Relaxed surfaces of NaCaMgAlSi4O12 (C2)

Miller indices refer to the conventional cell with roughly a = 9.7 Å, b = 8.8 Å, c = 5.3 Å, beta = 107.4°. A slab's termination, or an adsorbate's site, needn't be the most stable one. Unless it was free, the lattice is the bulk crystal's, which may come from another functional.

A (100) slab (3 Al, 3 Ca, 3 Mg, 3 Na, 36 O and 12 Si atoms), relaxed in r2SCAN+rVV10:
60
Lattice="5.2387 0 0 0 8.6967 0 0 0 30.7752" pbc="T T F"
O 1.483 2.308 7.71
O 4.095 2.009 7.772
O 0.449 8.475 8.104
Si 0.27 1.36 8.211
Si 2.85 2.862 8.422
O 3.012 4.4 8.684
O 0.287 1.456 9.91
O 2.744 2.209 9.994
Ca 1.003 7.784 9.997
Na 3.872 4.287 10.686
Mg 3.923 1.078 11.005
Al 1.341 2.293 11.103
O 4.566 8.087 11.744
O 2.04 0.81 11.957
O 4.913 2.474 11.993
O 2.909 6.103 12.004
O 1.941 3.695 12.14
O 0.298 5.765 12.086
Si 4.305 6.76 12.604
Si 1.719 5.187 12.683
Si 2.11 0.759 13.566
Si 4.793 2.471 13.581
O 3.529 1.47 14.025
O 0.937 1.779 14.171
O 4.493 3.874 14.228
O 4.224 6.757 14.234
O 1.887 8.047 14.24
O 1.782 5.368 14.312
Ca 2.619 3.403 15.388
Mg 0 5.315 15.388
Al 2.619 6.809 15.388
Na 0 8.544 15.388
O 0.745 3.874 16.547
O 3.456 5.368 16.464
O 1.015 6.757 16.541
O 3.351 8.047 16.535
O 4.302 1.779 16.604
O 1.71 1.47 16.751
Si 3.129 0.759 17.21
Si 0.445 2.471 17.195
Si 3.519 5.187 18.093
Si 0.934 6.76 18.171
O 3.298 3.695 18.635
O 4.941 5.765 18.689
O 3.199 0.81 18.818
O 0.326 2.474 18.782
O 2.33 6.103 18.771
O 0.673 8.087 19.031
Al 3.898 2.293 19.672
Mg 1.316 1.078 19.77
Na 1.367 4.287 20.089
O 2.494 2.209 20.781
Ca 4.236 7.784 20.778
O 4.952 1.456 20.865
O 2.226 4.4 22.091
Si 2.389 2.862 22.354
Si 4.969 1.36 22.564
O 4.79 8.475 22.671
O 1.144 2.009 23.003
O 3.756 2.308 23.065

A (13-1) slab (5 Al, 5 Ca, 5 Mg, 5 Na, 60 O and 20 Si atoms), relaxed in r2SCAN+rVV10 with the first 35 atoms held:
100
Lattice="9.1475 0 0 2.7701 9.034 0 0 0 26.7115" pbc="T T F"
Si 2.841 1.512 11.208
Si 5.498 0.037 11.382
O 2.136 0.08 11.442
O 9.987 6.502 11.51
O 7.348 7.744 11.509
O 4.432 4.427 11.585
O 8.612 1.95 11.656
O 2.637 2.484 12.55
O 7.648 5.009 12.54
O 6.383 0.486 12.632
O 5.124 6.774 12.564
O 11.569 8.406 12.685
Si 10.79 6.996 12.786
Na 5.349 2.589 12.945
Si 4.332 5.408 12.923
O 2.727 5.754 13.05
Al 8.09 1.037 13.225
Mg 4.375 8.542 13.363
O 9.826 3.89 13.552
Si 8.192 4.101 13.723
Ca 7.161 6.975 13.725
Si 1.701 2.625 13.897
O 3.42 0.057 14.025
O 0.781 1.299 14.024
O 7.486 2.669 13.957
O 9.782 7.015 14.1
O 4.815 4.539 14.171
O 7.705 0.329 15.079
O 2.586 3.075 15.147
O 7.987 5.073 15.065
O 3.851 7.597 15.056
O 5.002 1.961 15.2
Si 4.223 0.551 15.301
Si 9.682 7.997 15.438
Na 10.699 5.178 15.46
O 7.666 1.878 6.564
O 3.405 2.109 7.538
O 9.464 3.679 7.483
O 3.86 6.073 7.476
O 8.459 8.588 7.514
Si 8.817 2.176 7.575
Na 6.381 7.167 7.593
Ca 5.778 1.747 7.744
O 0.927 1.133 7.837
Mg 3.458 4.105 7.813
O 10.933 7.713 8.443
Si 2.431 1.226 8.463
Si 9.31 7.914 8.645
Al 9.559 4.871 8.683
Si 2.981 6.602 8.692
O 4.971 3.809 8.935
O 8.716 6.39 8.897
O 2.122 5.157 9.039
O 5.696 8.812 9.022
O 8.009 2.062 9.069
O 2.25 2.24 9.891
O 3.755 7.055 10.037
O 9.191 8.855 10.027
O 6.178 5.909 10.132
O 8.982 4.178 10.225
Na 8.963 0.016 10.341
Si 5.507 4.429 10.287
Si 8.051 2.846 10.486
Al 5.42 7.561 10.615
O 6.56 3.318 10.85
Mg 8.121 5.993 10.895
O 4.457 1.312 11.106
Ca 1.917 4.438 11.25
O 8.087 8.328 15.521
Al 4.311 3.616 15.719
Mg 7.014 2.068 15.876
O 6.021 6.408 15.982
Si 4.425 6.682 16.213
Ca 0.755 0.522 16.294
Si 7.042 5.191 16.424
O 3.655 5.262 16.409
O 3.242 0.634 16.648
O 8.822 2.486 16.574
O 6.149 3.843 16.603
O 10.133 7.343 16.863
O 6.562 0.85 17.564
O 3.886 3.055 17.559
O 4.194 7.515 17.592
O 7.902 5.66 17.674
O 10.135 4.385 17.897
Si 3.201 1.62 18.006
Si 9.361 2.905 18.034
Mg 2.893 4.628 18.101
O 1.579 1.883 18.217
Si 9.931 8.578 18.215
Al 9.531 6.033 18.306
O 11.466 8.796 18.684
Ca 6.041 2.596 18.818
O 2.258 6.231 18.95
Si 3.331 7.496 19.039
O 8.235 2.913 19.143
O 9.07 7.578 19.126
O 4.074 1.153 19.233
Na 6.516 8.035 19.791
O 4.358 7.522 20.195

A (13-1) slab (7 Al, 7 Ca, 7 Mg, 7 Na, 84 O and 28 Si atoms), relaxed in r2SCAN+rVV10 with the first 50 atoms held:
140
Lattice="9.1475 0 0 2.7701 9.034 0 0 0 31.7419" pbc="T T F"
Si 10.79 6.996 12.786
Na 5.349 2.589 12.945
Si 4.332 5.408 12.923
O 2.727 5.754 13.05
Al 8.09 1.037 13.225
Mg 4.375 8.542 13.363
O 9.826 3.89 13.552
Si 8.192 4.101 13.723
Ca 7.161 6.975 13.725
Si 1.701 2.625 13.897
O 3.42 0.057 14.025
O 0.781 1.299 14.024
O 7.486 2.669 13.957
O 9.782 7.015 14.1
O 4.815 4.539 14.171
O 7.705 0.329 15.079
O 2.586 3.075 15.147
O 7.987 5.073 15.065
O 3.851 7.597 15.056
O 5.002 1.961 15.2
Si 4.223 0.551 15.301
Si 9.682 7.997 15.438
Na 10.699 5.178 15.46
O 8.077 8.343 15.565
Al 4.293 3.625 15.74
Mg 6.956 2.097 15.878
O 6.029 6.479 16.067
Ca 0.594 0.53 16.24
Si 4.395 6.69 16.238
Si 7.051 5.214 16.412
O 8.77 2.645 16.54
O 6.131 3.887 16.539
O 3.69 5.257 16.473
O 3.215 0.57 16.616
O 10.166 7.128 16.686
O 6.432 1.152 17.571
O 3.908 2.918 17.594
O 4.19 7.662 17.58
O 10.352 4.55 17.715
O 7.936 5.664 17.662
Si 9.574 3.14 17.816
Si 3.115 1.552 17.954
Na 6.902 7.767 17.975
O 1.51 1.898 18.08
Al 9.643 6.214 18.255
Mg 3.159 4.685 18.393
O 8.609 0.033 18.582
Si 6.975 0.245 18.753
Ca 5.945 3.119 18.756
Si 3.255 7.803 18.927
O 7.686 1.794 6.614
O 9.469 3.623 7.517
O 3.909 6.029 7.504
O 8.454 8.503 7.451
O 3.416 2.065 7.584
Si 8.826 2.121 7.627
Na 6.333 7.099 7.615
Ca 5.785 1.668 7.761
Mg 3.508 4.058 7.85
O 0.936 1.08 7.905
O 10.944 7.66 8.41
Si 2.445 1.192 8.524
Si 9.318 7.855 8.585
Al 9.577 4.821 8.709
Si 3.003 6.569 8.698
O 5.051 3.752 8.939
O 8.736 6.343 8.899
O 2.146 5.117 9.042
O 8.008 2.038 9.119
O 5.726 8.777 9.079
O 2.27 2.166 9.944
O 9.19 8.86 9.933
O 3.768 7.059 10.034
O 6.196 5.889 10.139
O 8.996 4.146 10.264
Si 5.534 4.408 10.295
Na 11.732 9.016 10.342
Si 8.073 2.811 10.541
Al 5.442 7.553 10.624
O 6.587 3.318 10.933
Mg 8.132 5.997 10.9
O 4.482 1.33 11.111
Si 5.525 0.056 11.291
Si 2.872 1.435 11.274
Ca 1.936 4.423 11.257
O 7.327 7.786 11.438
O 2.119 0.054 11.525
O 4.378 4.483 11.517
O 9.994 6.48 11.512
O 8.665 1.88 11.684
O 2.601 2.51 12.506
O 6.419 0.466 12.561
O 7.673 5.074 12.59
O 5.127 6.765 12.583
O 11.576 8.395 12.705
O 2.331 6.483 19.047
O 9.03 7.857 18.986
O 3.608 0.659 19.183
O 8.619 3.127 19.198
O 4.907 5.263 19.153
O 6.806 1.186 20.129
O 2.597 3.77 20.061
O 9.282 5.551 20.055
O 4.144 8.252 20.172
O 6.57 7.135 20.295
Si 8.435 4.247 20.381
Si 5.739 5.747 20.417
Na 9.369 1.232 20.458
O 6.846 4.501 20.516
Al 5.859 8.806 20.751
O 4.786 2.561 20.945
Mg 8.571 7.289 20.916
Si 3.183 2.84 21.2
Ca 2.325 5.723 21.33
O 2.411 1.422 21.39
Si 5.813 1.368 21.449
O 4.923 0.023 21.644
O 10.389 7.681 21.598
O 8.88 3.601 21.841
O 4.794 5.829 21.773
O 2.988 3.661 22.59
O 8.099 6.102 22.569
O 5.428 8.282 22.606
O 6.651 1.885 22.693
O 8.887 0.594 22.88
Mg 1.647 0.827 23.093
Si 4.745 6.862 23.097
Si 10.906 8.137 23.056
Si 8.712 4.78 23.181
Al 8.297 2.255 23.29
O 3.126 7.135 23.283
O 10.259 4.998 23.634
O 1.021 2.435 23.933
Ca 7.584 7.826 23.86
Si 2.104 3.691 24.024
O 7.858 3.798 24.122
O 9.774 8.159 24.158
O 5.622 6.413 24.325
Na 5.296 4.233 24.82
O 3.12 3.738 25.189

A (100) slab (5 Al, 5 Ca, 5 Mg, 5 Na, 60 O and 20 Si atoms), relaxed in r2SCAN+rVV10 with the first 36 atoms held:
100
Lattice="5.2387 0 0 0 8.6967 0 0 0 39.8995" pbc="T T F"
O 3.439 5.399 16.426
O 1.024 6.817 16.391
O 3.3 8.174 16.634
O 4.319 1.887 16.681
O 0.726 3.962 16.677
O 1.724 1.62 16.779
Si 3.119 0.917 17.299
Si 0.451 2.546 17.337
Si 3.511 5.265 18.038
Si 0.94 6.894 18.001
O 4.906 5.969 18.558
O 3.33 3.826 18.703
O 2.311 6.235 18.657
O 0.665 8.311 18.66
O 3.191 1.051 18.911
O 0.367 2.469 18.946
Mg 1.391 0.972 19.95
Al 4.01 2.58 19.95
Na 1.391 4.352 19.95
Ca 4.01 7.801 19.95
O 4.83 1.051 20.988
O 2.415 2.469 20.953
O 4.691 3.826 21.196
O 0.471 6.235 21.243
O 2.117 8.311 21.239
O 3.115 5.969 21.341
Si 4.51 5.265 21.861
Si 1.842 6.894 21.899
Si 4.902 0.917 22.6
Si 2.331 2.546 22.563
O 1.058 1.62 23.12
O 3.702 1.887 23.219
O 2.056 3.962 23.222
O 4.721 8.174 23.265
O 4.582 5.399 23.474
O 1.758 6.817 23.509
O 1.479 2.346 7.697
O 4.088 1.995 7.756
O 0.485 8.506 8.144
Si 0.277 1.389 8.211
Si 2.86 2.883 8.395
O 3.056 4.418 8.636
O 0.279 1.528 9.909
O 2.741 2.252 9.978
Ca 1.032 7.861 10.052
Na 3.871 4.357 10.651
Mg 3.925 1.152 11.006
Al 1.34 2.365 11.088
O 4.566 8.169 11.763
O 2.045 0.891 11.961
O 4.913 2.542 12.004
O 2.897 6.19 11.997
O 1.939 3.778 12.088
O 0.283 5.84 12.087
Si 4.294 6.838 12.609
Si 1.712 5.255 12.663
Si 2.117 0.839 13.568
Si 4.795 2.533 13.591
O 3.541 1.528 14.046
O 0.951 1.861 14.178
O 4.21 6.836 14.243
O 1.891 8.126 14.232
O 4.487 3.925 14.253
O 1.779 5.406 14.287
Ca 2.577 3.46 15.397
Mg 0.002 5.351 15.374
Al 2.627 6.902 15.369
Na 5.224 8.662 15.427
Ca 0.206 3.46 24.502
Mg 2.78 5.351 24.525
Al 0.155 6.902 24.53
Na 2.797 8.662 24.472
O 3.534 3.925 25.646
O 1.003 5.406 25.612
O 1.831 1.861 25.722
O 3.811 6.836 25.656
O 0.891 8.126 25.667
O 4.48 1.528 25.853
Si 0.665 0.839 26.331
Si 3.226 2.533 26.308
Si 1.07 5.255 27.236
Si 3.727 6.838 27.29
O 0.843 3.778 27.811
O 2.5 5.84 27.813
O 0.737 0.891 27.939
O 3.108 2.542 27.896
O 5.124 6.19 27.902
O 3.455 8.169 28.136
Al 1.442 2.365 28.811
Mg 4.096 1.152 28.894
Na 4.15 4.357 29.248
Ca 1.75 7.861 29.848
O 0.041 2.252 29.922
O 2.503 1.528 29.99
O 4.965 4.418 31.264
Si 5.161 2.883 31.504
Si 2.505 1.389 31.688
O 2.297 8.506 31.755
O 3.933 1.995 32.144
O 1.304 2.346 32.202
